Relaxed crystal structures

CuHgSe2 (I-42d), relaxed in r2SCAN+rVV10:
{"group": "I-42d", "cell": {"a": 5.82, "c": 11.274}, "sites": [["Cu", "4a", 0, 0, 0], ["Hg", "4b", 0, 0, 0.5], ["Se", "8d", 0.206, 0.25, 0.125]]}
